Relaxed structures from a DFT study of randomly placed Si atoms on Ti sites in TiN (Fm-3m); 12.0 per 100 lattice sites, or 24% of the Ti sites

They can include metastable forms, forms that only their symmetry keeps from distorting, and reference structures, such as a clean host or a free molecule. Many lattices were held, and may come from another functional. Learned potentials proposed many of the starting structures, and made any amorphous part.

A periodic cell (104 N, 25 Si and 79 Ti atoms), relaxed in PBEsol with the lattice free:
208
Lattice="6.2692 -8.35 6.2371 -10.39 -6.2175 0.0013 4.1869 -6.2668 -10.4083" pbc="T T T"
Ti -6.203 -12.466 -10.366
N -4.09 -14.718 -8.493
N -2.064 -12.475 -8.547
Ti -4.156 -12.513 -8.312
Ti 0.029 -12.524 -8.299
Ti -2.045 -10.383 -8.335
Ti 2.131 -10.412 -8.348
N -2.07 -8.351 -8.318
Ti -0.009 -8.293 -8.33
Ti 4.177 -8.322 -8.325
Ti 2.148 -6.277 -8.3
N 4.191 -6.264 -8.342
N -4.117 -10.389 -8.064
N 0.043 -10.399 -8.137
N 2.086 -8.337 -8.131
Ti 6.223 -12.567 -6.372
Ti -4.192 -14.516 -6.307
Ti 0.058 -14.546 -6.251
Ti -2.021 -12.596 -6.305
Ti 4.197 -10.44 -6.299
N 6.37 -10.448 -6.344
Ti -2.032 -8.252 -6.332
Ti -0.003 -6.305 -6.315
Ti 4.213 -6.307 -6.301
Ti 2.146 -4.194 -6.279
Si -2.083 -16.692 -6.232
N -0.165 -16.685 -6.232
N 2.111 -14.595 -6.23
Ti 2.106 -12.529 -6.244
N -4.089 -12.36 -6.236
N 0.038 -12.297 -6.233
Si -4.165 -10.566 -6.226
N -5.994 -10.367 -6.187
Si 0.062 -10.394 -6.245
N 1.983 -10.28 -6.201
N 0.158 -8.477 -6.245
Si 2.086 -8.363 -6.235
N 4 -8.386 -6.244
N -4.142 -8.044 -6.239
N -2.074 -14.777 -6.074
N 4.18 -12.517 -6.06
N -1.961 -10.393 -6.135
N 2.076 -6.433 -6.091
N -3.911 -10.399 -4.39
N -2.223 -16.826 -4.283
N 6.306 -16.471 -4.266
N -0.132 -10.409 -4.322
Si -2.035 -10.2 -4.266
N 2.116 -8.206 -4.301
N -3.982 -6.19 -4.307
N -0.169 -18.739 -4.162
N 2.114 -16.703 -4.16
N -3.967 -14.826 -4.192
Si -2.056 -14.558 -4.187
N -0.137 -14.619 -4.173
Ti 2.074 -14.634 -4.153
Si 6.294 -14.591 -4.182
N 4.351 -14.436 -4.151
N 8.197 -14.391 -4.179
N -2.051 -12.729 -4.206
Ti -4.143 -12.574 -4.165
Ti 0.068 -12.534 -4.176
Si 4.217 -12.522 -4.208
Si 8.407 -12.524 -4.184
N 4.397 -10.614 -4.159
Ti 4.229 -8.386 -4.15
N -2.064 -8.321 -4.207
N -0.185 -6.254 -4.231
Si 2.268 -6.33 -4.21
N 4.082 -6.288 -4.181
Si -2.074 -6.132 -4.213
N 2.116 -4.445 -4.219
Ti 0.069 -4.178 -4.194
Ti 2.05 -18.766 -4.116
Ti 0.119 -16.668 -4.139
Ti 4.142 -16.653 -4.082
N 6.148 -12.517 -4.098
Si 6.288 -10.473 -4.092
Ti -6.191 -10.4 -4.131
Ti 2.104 -10.4 -4.111
Ti -4.176 -8.267 -4.14
Ti 0.025 -8.311 -4.119
N 2.346 -12.516 -3.955
N -6.237 -8.313 -3.923
N -2.037 -10.417 -2.416
N -2.048 -14.613 -2.284
N 6.285 -14.424 -2.277
N 8.179 -12.51 -2.269
N 2.097 -6.317 -2.324
N -2.082 -6.222 -2.339
N 6.277 -10.638 -2.229
Ti 2.061 -4.264 -2.167
Ti 0.071 -18.761 -2.073
N 0.061 -16.689 -2.057
Ti 2.132 -16.651 -2.081
Ti 4.221 -14.692 -2.078
Ti 0.039 -14.641 -2.12
Ti -4.136 -14.534 -2.069
N -4.124 -12.488 -2.093
Ti -2.1 -12.499 -2.131
Si 2.19 -12.521 -2.057
Si 6.306 -12.529 -2.128
Ti -4.096 -10.424 -2.097
Ti 0.06 -10.374 -2.131
Ti 2.112 -8.392 -2.082
N 4.192 -8.355 -2.079
N -4.315 -8.314 -2.063
Ti -2.073 -8.328 -2.078
N 0.019 -8.312 -2.079
Ti 4.221 -6.349 -2.092
Ti -4.122 -6.211 -2.1
Ti -0.012 -6.237 -2.12
N 0.012 -3.966 -2.094
Si 0.242 -2.095 -2.065
Ti -1.979 -16.655 -1.974
N 0.255 -12.507 -2.005
N 4.164 -12.523 -1.972
N 2.133 -10.609 -2.04
Ti 4.169 -10.351 -2.037
N -8.266 -8.338 -1.957
Si -6.206 -8.306 -2.029
Ti -2.071 -4.123 -2.046
N 2.153 -14.425 -1.93
N -6.248 -10.229 -1.935
N -6.242 -6.391 -1.92
Si 0 -12.503 -0.209
N 6.155 -12.547 -0.245
N -6.267 -4.284 -0.157
N 0.224 -2.104 -0.17
N 2.226 -12.583 -0.098
Si -6.219 -10.422 -0.111
N -6.331 -8.318 -0.09
N -2.011 -16.694 0.009
Ti 0.04 -16.643 0.023
N -4.089 -14.586 -0.002
Ti -2.032 -14.621 0.01
Si 2.134 -14.516 0.003
N 0.24 -14.343 0.046
Ti -4.075 -12.5 -0.015
N -1.812 -12.526 -0.037
Si 4.229 -12.498 -0.038
N 0.049 -10.674 -0.007
N 4.214 -10.611 0.025
N -4.372 -10.38 0.01
Ti -2.1 -10.407 -0.046
Ti 2.128 -10.343 0.032
Ti 4.204 -8.361 -0.006
Si -8.243 -8.325 0.008
Ti -4.076 -8.301 -0.002
N -2.07 -8.305 -0.003
Ti -0.01 -8.312 -0.02
N 2.092 -8.335 -0.004
N -8.164 -6.411 -0.003
N -0.013 -6.257 -0.025
Ti 2.069 -6.325 -0.024
Si -6.245 -6.186 -0.033
N -4.342 -6.198 0.001
Ti -2.092 -6.22 -0.006
N 4.176 -6.064 0
Ti -0.073 -4.199 0.003
N -2.07 -4.138 -0.001
N 4.094 -14.454 0.088
Ti 6.329 -10.43 0.052
Ti -4.107 -4.106 0.085
N 2.297 -4.062 0.109
Ti -2.029 -2.073 0.067
N 4.216 -12.609 1.88
Ti -1.996 -16.696 2.013
N 2.111 -6.08 2.03
N 0.233 -4.159 2.046
Si 2.151 -4.155 2.039
N -2.008 -14.601 2.067
Ti 0.062 -14.578 2.146
Ti -4.108 -14.547 2.077
N -4.131 -12.473 2.079
Ti -2.061 -12.493 2.08
Ti 2.1 -12.454 2.138
Ti -4.105 -10.411 2.099
N -2.071 -10.406 2.053
Ti -0.007 -10.381 2.067
Ti 4.202 -10.383 2.103
N 4.194 -8.354 2.057
N -4.164 -8.338 2.071
Ti -2.095 -8.316 2.081
N 0.008 -8.331 2.06
Ti 2.111 -8.312 2.074
Ti 0.011 -6.266 2.083
Ti 4.205 -6.33 2.093
N -2.068 -6.222 2.082
N -6.352 -10.394 2.239
Ti -6.184 -8.244 2.191
N 0.04 -12.501 2.324
N 2.104 -10.38 2.281
N 6.31 -10.449 2.295
Ti -2.083 -14.494 4.122
Ti -0.039 -8.302 4.118
Ti 4.233 -8.332 4.11
Ti -4.08 -12.541 4.163
N -1.848 -12.466 4.188
Si 0.039 -12.318 4.196
N 1.98 -12.318 4.218
N 0.146 -10.494 4.203
Ti -2.142 -10.407 4.17
Si 2.113 -10.361 4.207
N 4.007 -10.403 4.203
N 6.28 -8.571 4.183
N 2.09 -8.446 4.291
N 4.141 -6.144 4.308

A periodic cell (104 N, 25 Si and 79 Ti atoms), relaxed in PBEsol with the lattice free:
208
Lattice="-10.3652 0.0185 -6.2213 -4.2016 8.3343 8.3626 4.1683 8.3113 -8.3562" pbc="T T T"
N -6.081 8.19 -12.643
Si -4.153 8.173 -12.545
N -4.145 8.473 -10.689
N -6.192 6.258 -10.603
Ti -2 8.313 -10.48
Si -4.104 10.371 -10.487
Ti -4.111 6.22 -10.434
Ti -8.274 6.253 -10.405
N -8.286 8.334 -10.401
Ti -6.256 8.346 -10.394
N 0.012 8.335 -10.429
Ti -8.256 10.416 -10.382
N -6.023 10.415 -10.415
Ti -6.238 6.252 -8.361
Ti 0.055 8.302 -8.367
N -3.981 10.283 -8.445
Ti -6.279 10.445 -8.363
Si -2.052 10.44 -8.364
Ti -8.304 12.475 -8.416
N -5.871 4.186 -8.307
N -8.259 6.234 -8.339
Si -2.087 6.161 -8.305
Ti -8.31 8.32 -8.309
N -5.899 8.348 -8.344
N 2.276 8.274 -8.347
N -2.177 8.479 -8.342
N -8.305 10.412 -8.308
Ti -8.299 4.16 -8.242
N -3.971 6.467 -8.241
Si -4.054 8.377 -8.153
N -6.249 12.502 -8.132
N -2.167 6.288 -6.424
N -1.929 10.455 -6.404
Ti -8.255 2.097 -6.268
Ti -6.274 4.156 -6.262
Ti -8.223 6.242 -6.274
N 2.281 6.236 -6.268
N -6.011 6.279 -6.261
Si -4.086 6.297 -6.275
N -4.11 8.244 -6.281
Ti 2.058 8.326 -6.263
N 0.039 8.533 -6.279
Si 0.006 10.457 -6.282
N 1.934 10.584 -6.308
N -10.323 1.831 -6.21
N -6.215 2.083 -6.234
Ti -1.952 4.149 -6.214
N -4.106 4.368 -6.216
Ti 0.074 6.284 -6.233
N -8.313 8.315 -6.228
Ti -10.36 8.384 -6.243
Ti -6.269 8.362 -6.243
Ti -1.98 8.393 -6.21
Ti -8.316 10.375 -6.224
Ti -4.116 10.478 -6.192
N -6.227 10.6 -6.236
Si -6.291 12.522 -6.227
N -4.354 12.518 -6.247
Ti -2.181 12.506 -6.175
N -8.234 12.626 -6.214
Si -8.342 14.519 -6.236
N -6.448 14.462 -6.228
Si -10.385 16.585 -6.226
N -10.3 14.639 -6.148
N -8.322 4.15 -5.954
Si -4.128 4.161 -4.388
N -0.002 10.426 -4.4
N -4.02 6.356 -4.292
N -6.254 12.513 -4.325
Ti -6.162 2.081 -4.209
N -4.082 2.336 -4.169
N -5.927 4.212 -4.155
Ti 0.04 4.151 -4.165
Ti -8.241 8.335 -4.168
N -6.011 8.33 -4.194
Ti 0.056 8.345 -4.176
N -4.149 10.208 -4.178
N -8.305 10.389 -4.171
Ti -2.086 10.417 -4.169
Ti -10.361 10.455 -4.17
Ti -4.172 12.484 -4.156
Ti -0.013 12.512 -4.154
N -10.391 12.665 -4.156
N -8.477 14.649 -4.238
Ti -10.454 2.053 -4.136
Si -8.579 4.15 -4.1
N -10.458 4.274 -4.117
N -2.31 4.408 -4.131
N -8.493 6.041 -4.136
Si -10.422 6.261 -4.132
Ti -6.29 6.266 -4.122
N -0.297 6.26 -4.145
N -2.247 8.173 -4.147
Si -4.15 8.333 -4.101
Ti -6.251 10.437 -4.13
Si -10.414 14.563 -4.149
N -4.196 14.584 -4.15
N -8.31 2.277 -4.023
N -10.393 8.174 -4.023
Ti -8.302 12.441 -4.048
N -2.099 12.493 -3.979
Ti -6.228 14.568 -4.033
Si -2.125 6.284 -3.942
N -8.326 4.038 -2.212
N -10.426 6.389 -2.21
N -4.167 8.317 -2.227
Ti -6.223 12.514 -2.153
Ti -4.112 2.077 -2.118
N -2.063 2.067 -2.111
Ti 0.005 2.103 -2.053
N 0.021 4.155 -2.097
Ti -6.226 4.258 -2.08
Ti 0.069 6.227 -2.076
N -6.254 6.267 -2.053
Si -10.411 8.325 -2.102
N -8.509 8.334 -2.08
Ti -6.269 8.295 -2.105
N -0.002 8.323 -2.085
N -10.513 10.253 -2.063
Ti -8.325 10.432 -2.139
Ti -4.15 10.414 -2.089
Ti 0.006 10.395 -2.097
N -2.072 10.608 -2.069
Ti -10.359 12.508 -2.079
N -4.015 12.515 -2.056
Si -2.099 12.513 -2.062
N -0.14 12.634 -2.052
Si -0.073 14.548 -2.063
Ti -4.214 14.608 -2.066
Ti -2.039 4.099 -2.041
N -2.093 6.245 -2.049
Ti -12.511 6.251 -1.952
Ti -8.272 6.251 -2.031
Ti -4.242 6.251 -2.01
N -12.344 8.449 -2.043
Ti -2.08 8.401 -2.013
Si -12.44 10.404 -2.025
N -12.442 12.308 -2.013
N -1.973 14.429 -2.025
N -6.347 2.113 -1.932
Ti -10.433 4.168 -1.93
N -6.263 10.426 -1.864
N -8.291 12.508 -1.881
N -4.142 4.154 -1.834
N -6.262 14.6 -1.841
Ti -2.013 2.031 -0.052
Ti 0.007 4.036 -0.056
N -10.409 8.326 -0.143
N -12.463 10.424 -0.099
N -2.114 12.471 -0.131
N -6.105 4.065 0.048
Ti -8.334 4.24 0.029
Si -4.176 4.161 0.04
Ti -10.433 6.253 -0.013
N -8.356 6.256 0.036
Ti -6.27 6.281 0.011
N -2.092 8.069 0.02
Ti -8.377 8.27 0.038
Ti -4.164 8.324 0.036
N -6.281 8.45 0.011
Si -6.25 10.264 0.015
N -4.388 10.416 0.011
Ti -2.145 10.354 0.031
N -0.045 10.39 -0.023
N -8.151 10.544 0.046
Si -8.259 12.334 -0.046
Ti -0.059 12.385 0.035
Ti -4.163 12.499 0.05
N -6.439 12.648 0.046
N -4.275 2.206 0.115
N -2.176 4.243 0.13
N -4.008 6.07 0.068
Si -2.087 6.195 0.09
Ti -12.434 8.358 0.055
Ti -10.413 10.406 0.087
N -4.421 14.586 0.058
Ti -2.261 14.571 0.074
N -12.689 6.246 0.236
N -0.172 6.191 0.156
N -6.274 10.445 1.907
N -4.071 4.083 1.97
N -2.007 6.083 2.008
Si -2.134 4.165 2.085
Ti -8.314 6.27 2.121
N -6.271 6.254 2.098
N -8.353 8.336 2.123
Ti -6.26 8.318 2.143
N -4.197 8.319 2.112
Ti -10.403 8.363 2.063
Ti -2.169 8.371 2.061
Ti -4.171 10.409 2.115
N -4.166 12.515 2.131
Ti -2.149 12.47 2.084
Ti -4.24 6.271 2.227
Ti -8.377 10.35 2.151
N -12.599 8.197 2.264
N -2.081 10.396 2.257
N -2.101 4.183 3.959
Ti -6.284 6.284 4.167
N -10.668 8.335 4.163
Ti -4.2 8.323 4.164
Ti -8.369 8.384 4.213
N -6.274 8.364 4.215
Ti -6.202 10.428 4.194
N -3.976 10.381 4.213
N -4.204 6.281 4.416
Ti -6.339 8.383 6.284
N -4.2 8.122 6.467

A periodic cell (104 N, 25 Si and 79 Ti atoms), relaxed in PBEsol with the lattice free:
208
Lattice="-0.0226 -8.315 8.3226 -4.1565 8.3251 8.3438 -12.4857 -2.1037 -2.0717" pbc="T T T"
N -12.486 -2.103 0.021
Ti -10.46 -2.103 -0.031
N -6.288 -0.264 -0.017
Ti -4.217 -0.005 0.024
N -8.204 -2.224 0.098
Ti -12.507 -0.009 0.071
Si -6.296 -2.141 0.18
N -8.314 -4.15 1.993
N -6.439 -2.105 2.019
N -12.498 -4.188 2.077
Ti -10.465 -4.153 2.143
Ti -12.47 -2.092 2.121
N -10.184 -2.073 2.094
Si -8.334 -2.053 2.135
Ti -4.135 -2.065 2.12
N -2.064 -2.073 2.089
N -12.505 0.01 2.127
Ti -10.485 0.001 2.058
Ti -6.189 0.002 2.064
Ti -2.064 0.005 2.079
N -4.144 0.198 2.074
N -10.215 2.019 2.112
Si -8.305 2.06 2.115
N -6.359 2.058 2.089
Ti -6.16 -4.201 2.194
N -8.329 -0.033 2.243
N -4.16 2.105 3.909
N -8.332 -6.213 3.953
N -8.311 -1.959 4.028
N -8.315 1.913 4.03
Ti -10.418 -6.24 4.137
Ti -12.464 -4.155 4.147
Ti -4.137 -4.113 4.121
Ti -4.156 -0.026 4.141
N -10.387 -4.169 4.204
N -2.052 -4.149 4.162
N -12.487 -2.099 4.197
Ti -10.447 -2.13 4.215
Ti -6.167 -2.094 4.195
N -4.125 -2.069 4.177
Ti -2.067 -2.073 4.159
Ti -12.543 -0.046 4.18
Si -8.327 -0.001 4.196
N -2.073 0.02 4.187
Ti -14.567 2.081 4.197
Ti -10.418 2.147 4.16
Ti -6.212 2.135 4.152
Ti -2.047 2.096 4.171
Ti -12.505 4.145 4.204
Ti -8.332 4.11 4.196
N -12.503 -6.258 4.329
Ti -8.317 -4.144 4.251
N -6.39 0.005 4.313
N -12.475 2.065 4.324
N -6.202 -4.177 4.427
N -10.261 -0.007 4.388
Si -4.136 -6.282 6.121
N -8.254 0.027 6.106
Si -10.482 -8.29 6.245
N -8.563 -8.322 6.239
Ti -6.365 -8.325 6.238
N -12.394 -8.171 6.239
Si -12.474 -6.25 6.245
Ti -2.035 -4.166 6.19
Ti -4.171 -2.021 6.231
Ti -14.485 -0.066 6.24
Si -6.261 0.021 6.221
N -4.324 0.165 6.241
Si -12.46 2.081 6.164
N -2.319 2.06 6.249
N -4.191 3.907 6.249
Ti -14.595 4.18 6.22
Ti -10.364 4.161 6.192
Ti -6.279 4.202 6.244
N -2.256 -6.359 6.257
N -10.557 -6.348 6.26
Ti -8.338 -6.255 6.262
N -6.054 -6.193 6.271
Si -6.189 -4.363 6.28
N -12.627 -4.336 6.272
Ti -10.321 -4.152 6.263
N -8.069 -4.191 6.285
Ti -8.307 -2.152 6.28
Ti -12.488 -2.093 6.256
N -6.241 -1.904 6.252
Si -10.465 0.013 6.275
Ti -2.043 -0.007 6.28
N -12.335 0.159 6.275
N -10.534 1.947 6.285
N -14.339 2.049 6.284
N -6.1 1.972 6.258
Ti -8.334 2.152 6.3
N -8.329 4.189 6.273
Ti -8.365 6.213 6.251
Ti -4.193 6.23 6.259
N -4.221 -4.355 6.41
N -2.082 -2.09 6.428
N -10.391 -1.907 6.441
N -12.469 3.965 6.435
Si -4.186 2.052 6.488
N -6.109 -4.186 8.14
N -6.274 -0.003 8.147
N -10.447 -8.32 8.193
N -2.127 -8.305 8.155
N -12.499 -6.254 8.189
N -10.41 -0.078 8.186
Ti -8.349 -8.309 8.279
Ti -6.307 -6.393 8.344
Ti -8.35 -4.201 8.322
Si -4.264 -4.231 8.334
N -10.405 -3.964 8.337
N -1.982 -4.049 8.333
N -4.003 -2.346 8.343
Si -14.718 -2.167 8.338
Si -2.078 -2.163 8.293
Ti -6.232 -2.065 8.345
N -14.704 -0.255 8.331
Ti -4.228 -0.123 8.342
Ti -8.301 0.046 8.336
N -4.137 2.042 8.347
Ti -14.562 2.061 8.337
Ti -8.317 4.14 8.348
N -14.369 4.16 8.339
Si -12.472 4.152 8.348
N -6.235 4.171 8.329
Ti -4.122 4.215 8.34
N -8.593 6.229 8.347
Ti -6.229 6.24 8.339
N -4.176 6.244 8.344
Ti -4.153 8.276 8.341
Ti -2.041 -6.253 8.354
Ti -10.418 -6.215 8.363
Ti -12.43 -4.21 8.35
N -14.611 -4.035 8.419
Si -10.42 -2.047 8.351
Ti -12.539 0.048 8.358
Ti -10.343 2.079 8.382
N -8.33 2.09 8.364
Ti -6.312 2.091 8.364
Ti -16.609 4.131 8.351
N -10.543 4.306 8.361
N -8.345 -6.284 8.52
N -4.167 -6.115 8.484
N -12.356 -2.055 8.471
N -8.503 -2.09 8.518
N -2.082 -0.258 8.533
N -12.451 2.23 8.519
N -4.193 -4.303 10.232
N -14.441 -2.206 10.263
N -10.454 -2.075 10.342
Ti -12.454 -6.224 10.413
Si -4.065 -6.211 10.388
N -2.213 -6.208 10.412
N -14.561 -6.025 10.419
N -8.341 -4.37 10.424
Ti -10.433 -4.266 10.406
Si -14.578 -4.152 10.419
N -12.646 -4.028 10.419
Si -12.514 -2.086 10.373
N -6.544 -2.118 10.399
Ti -4.327 -2.101 10.422
Si -8.395 -1.973 10.399
N -12.513 -0.159 10.411
N -8.368 -0.144 10.382
Ti -6.253 -0.055 10.401
Ti -10.441 0.103 10.421
N -4.076 0.118 10.414
Ti -8.342 2.042 10.444
N -6.055 2.039 10.4
N -14.355 2.078 10.411
N -10.601 2.115 10.432
Si -4.146 2.052 10.429
Si -12.496 2.294 10.431
N -4.132 3.932 10.403
N -8.289 4.157 10.432
Ti -6.25 4.17 10.433
Ti -6.281 -4.148 10.457
Ti -2.059 -4.146 10.456
Ti -14.586 0.006 10.488
Ti -16.608 2.053 10.458
N -14.606 -4.133 12.32
N -12.376 -2.074 12.299
N -8.538 -2.111 12.266
N -4.14 2.074 12.323
Ti -8.347 0.032 12.45
N -6.284 -4.15 12.5
Ti -4.211 -4.136 12.483
N -10.446 -3.979 12.454
Ti -14.628 -2.071 12.524
Si -10.447 -2.075 12.476
Ti -6.241 -2.106 12.472
N -4.016 -2.06 12.483
N -10.433 -0.157 12.484
Ti -12.522 0.016 12.503
Ti -4.243 -0.001 12.527
Ti -10.423 2.039 12.495
Ti -6.205 2.1 12.489
N -6.284 -0.012 12.649
N -8.32 2.108 12.642
N -14.615 0 12.677
N -10.46 -2.076 14.36
Ti -12.543 -2.07 14.499
Ti -4.189 2.103 14.492
N -14.615 -1.905 14.58
N -6.315 -1.899 14.572
Si -6.301 0.008 14.594
N -4.38 0.018 14.59
N -8.248 0.177 14.589
